Relaxed point defects in Cu2HgSiTe3S (Cm)

Each is one defect in a periodic cell, named by the atoms that it adds and removes. Nearby atoms may have rearranged, and its site needn't be the most stable one. Unless it was free, the lattice is the bulk crystal's, which may come from another functional.

One interstitial Cu atom (Cu13Hg6S6Si6Te18, charge +1), relaxed in r2SCAN+rVV10:
49
Lattice="4.095 8.4656 -5.6795 4.3162 8.4656 5.6626 8.4113 -8.4656 -0.0169" pbc="T T T"
S 12.395 -0.043 -4.424
S 8.178 4.233 -4.418
Si 10.693 -0.01 -3.081
Si 6.477 4.245 -3.083
Hg 10.493 4.169 -3.005
Hg 6.235 8.438 -2.924
Te 2.155 1.906 -1.473
Te 6.315 2.317 -1.451
Te 10.543 6.508 -1.49
Te 10.557 10.356 -1.457
Te 6.254 -2.343 -1.439
Te 10.529 -1.922 -1.429
Te 10.538 1.893 -1.415
Te 6.317 6.133 -1.4
Te 14.669 6.069 -1.429
Te 6.325 10.756 -1.398
Cu 8.414 -6.703 -0.119
Cu 8.356 -1.978 -0.06
Cu 8.376 1.896 -0.037
Cu 4.191 2.361 -0.013
Cu 12.589 2.356 0.032
Cu 4.173 6.155 0.025
Cu 8.434 6.534 -0.033
Cu 8.434 10.337 -0.035
Cu 12.621 10.82 -0.017
Cu 8.411 14.974 0.024
Cu 4.17 -2.313 0.076
Cu 12.525 6.199 0.073
Te 8.717 -4.301 1.031
Te 4.442 0.043 1.101
S 8.162 -0.045 1.133
Te 8.705 4.22 1.073
Te 12.934 8.517 1.103
Te 8.72 12.678 1.083
S 4.072 4.238 1.25
S 8.403 8.44 1.199
Te 4.545 8.486 1.153
S 12.493 4.261 1.251
Si 6.698 8.472 2.514
Si 6.51 -0.021 2.568
Si 2.36 4.167 2.565
Si 10.772 4.241 2.553
Hg 6.357 4.17 2.655
Hg 10.613 8.446 2.72
Hg 6.386 12.715 2.705
Hg 10.095 0.019 2.753
Cu 4.095 7.662 3.534
Te 10.651 2.316 4.213
Te 6.484 6.53 4.168

One interstitial Cu atom (Cu13Hg6S6Si6Te18, charge -1), relaxed in r2SCAN+rVV10:
49
Lattice="4.095 8.4656 -5.6795 4.3162 8.4656 5.6626 8.4113 -8.4656 -0.0169" pbc="T T T"
S 12.463 -0.031 -4.388
S 8.217 4.239 -4.425
Si 10.724 -0.043 -3.113
Si 6.487 4.289 -3.124
Hg 10.534 4.18 -2.987
Hg 6.342 8.458 -2.938
Te 6.366 -2.432 -1.511
Te 2.261 1.923 -1.501
Te 10.609 1.857 -1.457
Te 6.338 2.376 -1.517
Te 10.54 6.51 -1.498
Te 10.519 10.347 -1.463
Te 10.645 -1.953 -1.444
Te 6.33 6.138 -1.39
Te 14.825 6.098 -1.41
Te 6.328 10.762 -1.378
Cu 8.545 -6.756 -0.14
Cu 8.496 -2.099 -0.087
Cu 8.449 1.895 -0.125
Cu 8.537 15.167 -0.148
Cu 4.288 -2.303 0.036
Cu 4.264 2.285 0.036
Cu 12.6 6.117 -0.044
Cu 8.449 6.515 -0.031
Cu 8.432 10.378 -0.011
Cu 12.593 10.791 -0.034
Cu 12.63 2.24 0.069
Cu 4.249 6.155 0.116
S 7.617 -0.104 0.446
Te 8.744 4.161 1.041
Te 8.787 12.771 0.992
Te 8.803 -4.33 1.097
Te 12.956 8.459 1.078
Te 4.482 0.002 1.183
S 12.532 4.199 1.21
S 8.379 8.441 1.185
S 4.136 4.195 1.273
Te 4.461 8.449 1.321
Si 6.849 -0.029 2.474
Si 10.825 4.141 2.518
Si 6.691 8.458 2.511
Si 2.453 4.196 2.624
Hg 6.458 12.715 2.616
Hg 6.438 4.191 2.718
Hg 10.622 8.432 2.766
Hg 9.297 0.028 3.023
Cu 11.848 -0.037 3.664
Te 6.601 6.548 4.184
Te 10.753 2.341 4.293

One interstitial Cu atom (Cu13Hg6S6Si6Te18, atomic moments summing to 0.6 μB), loosely relaxed in r2SCAN+rVV10:
49
Lattice="4.095 8.4656 -5.6795 4.3162 8.4656 5.6626 8.4113 -8.4656 -0.0169" pbc="T T T"
S 12.432 -0.027 -4.39
S 8.196 4.214 -4.423
Si 10.705 -0.026 -3.092
Si 6.482 4.264 -3.096
Hg 10.507 4.153 -3.02
Hg 6.277 8.435 -2.879
Te 6.335 -2.389 -1.463
Te 2.2 1.916 -1.517
Te 6.308 2.351 -1.481
Te 10.584 6.506 -1.519
Te 10.584 10.342 -1.49
Te 10.595 -1.936 -1.418
Te 10.576 1.875 -1.422
Te 6.342 6.117 -1.378
Te 14.78 6.077 -1.445
Te 6.36 10.759 -1.387
Cu 8.47 -6.739 -0.15
Cu 8.423 -2.036 -0.067
Cu 8.391 1.934 -0.1
Cu 8.479 6.549 -0.051
Cu 8.489 15.119 -0.112
Cu 4.223 -2.38 -0.013
Cu 4.206 2.33 -0.004
Cu 12.639 2.263 0.046
Cu 12.627 6.121 -0.014
Cu 8.476 10.386 -0.031
Cu 12.629 10.766 0.02
Cu 4.223 6.155 0.09
S 7.948 -0.04 0.95
Te 8.762 12.763 1.026
Te 8.764 -4.33 1.058
Te 4.386 -0.014 1.058
Te 8.757 4.222 1.058
Te 12.963 8.445 1.082
S 12.526 4.212 1.217
S 8.413 8.458 1.178
S 4.109 4.201 1.259
Te 4.516 8.456 1.27
Si 6.441 -0.03 2.508
Si 6.719 8.455 2.489
Hg 9.851 -0.03 2.629
Si 2.415 4.167 2.601
Hg 6.402 4.182 2.647
Si 10.831 4.192 2.551
Hg 6.425 12.735 2.637
Hg 10.637 8.434 2.756
Cu 12.183 -0.094 3.751
Te 10.677 2.317 4.233
Te 6.531 6.527 4.157
